Relaxed crystal structures

YbMoO4Cl (C2/m), relaxed in r2SCAN:
{"group": "C2/m", "cell": {"a": 10.162, "b": 7.177, "c": 6.791, "beta": 107.59}, "sites": [["Yb", "4i", 0.2236, 0, 0.1154], ["Mo", "4i", 0.3633, 0, 0.7334], ["O", "4i", 0.2982, 0, 0.465], ["O", "4i", 0.4556, 0, 0.1933], ["O", "8j", 0.2012, 0.3077, 0.1571], ["Cl", "4i", 0.01, 0, 0.7677]]}

YOCl (R-3m), relaxed in r2SCAN:
{"group": "R-3m", "cell": {"a": 3.796, "c": 28.758}, "sites": [["Y", "6c", 0, 0, 0.1171], ["O", "6c", 0, 0, 0.1961], ["Cl", "6c", 0, 0, 0.3902]]}

Si2O3Cl2 (I213), relaxed in r2SCAN:
{"group": "I2_13", "cell": {"a": 8.543}, "sites": [["Si", "8a", 0.1541, 0.1541, 0.1541], ["Cl", "8a", 0.2909, 0.2909, 0.2909], ["O", "12b", 0.1033, 0, 0.25]]}

Si5O7Cl6 (C2), relaxed in r2SCAN:
{"group": "C2", "cell": {"a": 10.466, "b": 8.543, "c": 10.739, "beta": 123.46}, "sites": [["Si", "4c", 0.9163, 0.1541, 0.6918], ["Si", "4c", 0.6147, 0.3251, 0.4486], ["Si", "2a", 0, 0.2635, 0], ["Cl", "4c", 0.1062, 0.2236, 0.7005], ["Cl", "4c", 0.5292, 0.1493, 0.2968], ["Cl", "4c", 0.1798, 0.4021, 0.0513], ["O", "4c", 0.9544, 0.1536, 0.8596], ["O", "4c", 0.7792, 0.2748, 0.5907], ["O", "4c", 0.867, 0.9801, 0.6253], ["O", "2b", 0, 0.8622, 0.5]]}

Si5O7Cl6 (C2), no spin, relaxed in r2SCAN:
{"group": "C2", "cell": {"a": 10.443, "b": 8.508, "c": 10.446, "beta": 118.64}, "sites": [["Si", "4c", 0.8981, 0.1541, 0.6893], ["Si", "4c", 0.622, 0.3273, 0.4535], ["Si", "2a", 0, 0.0495, 0], ["Cl", "4c", 0.0862, 0.2188, 0.6926], ["Cl", "4c", 0.5523, 0.1461, 0.31], ["Cl", "4c", 0.1555, 0.9137, 0.9926], ["O", "4c", 0.925, 0.1574, 0.8554], ["O", "4c", 0.7714, 0.2779, 0.5953], ["O", "4c", 0.8507, 0.98, 0.6214], ["O", "2b", 0, 0.8689, 0.5]]}

B7O9Cl3 (R3), relaxed in r2SCAN:
{"group": "R3", "cell": {"a": 13.656, "c": 9.588}, "sites": [["B", "3a", 0, 0, 0], ["B", "9b", 0.2, 0.0436, -0.0147], ["B", "9b", 0.2748, 0.965, 0.8042], ["O", "9b", 0.1146, 0.0659, 0.0053], ["O", "9b", 0.1973, 0.9801, 0.8739], ["O", "9b", 0.2878, 0.0902, 0.0783], ["Cl", "9b", 0.4171, 0.0784, 0.7891]]}

Si5O7Cl6 (C2), relaxed in r2SCAN:
{"group": "C2", "cell": {"a": 12.672, "b": 8.07, "c": 10.865, "beta": 127}, "sites": [["Si", "4c", 0.8062, 0.089, 0.6739], ["Si", "4c", 0.5968, 0.3539, 0.4566], ["Si", "2a", 0, 0.24, 0], ["Cl", "4c", 0.6897, 0.9136, 0.6699], ["Cl", "4c", 0.501, 0.2058, 0.2677], ["Cl", "4c", 0.1384, 0.3838, 0.0152], ["O", "4c", 0.931, 0.1242, 0.8498], ["O", "4c", 0.7254, 0.2588, 0.5985], ["O", "4c", 0.8584, 0.0228, 0.5793], ["O", "2b", 0, 0.9033, 0.5]]}
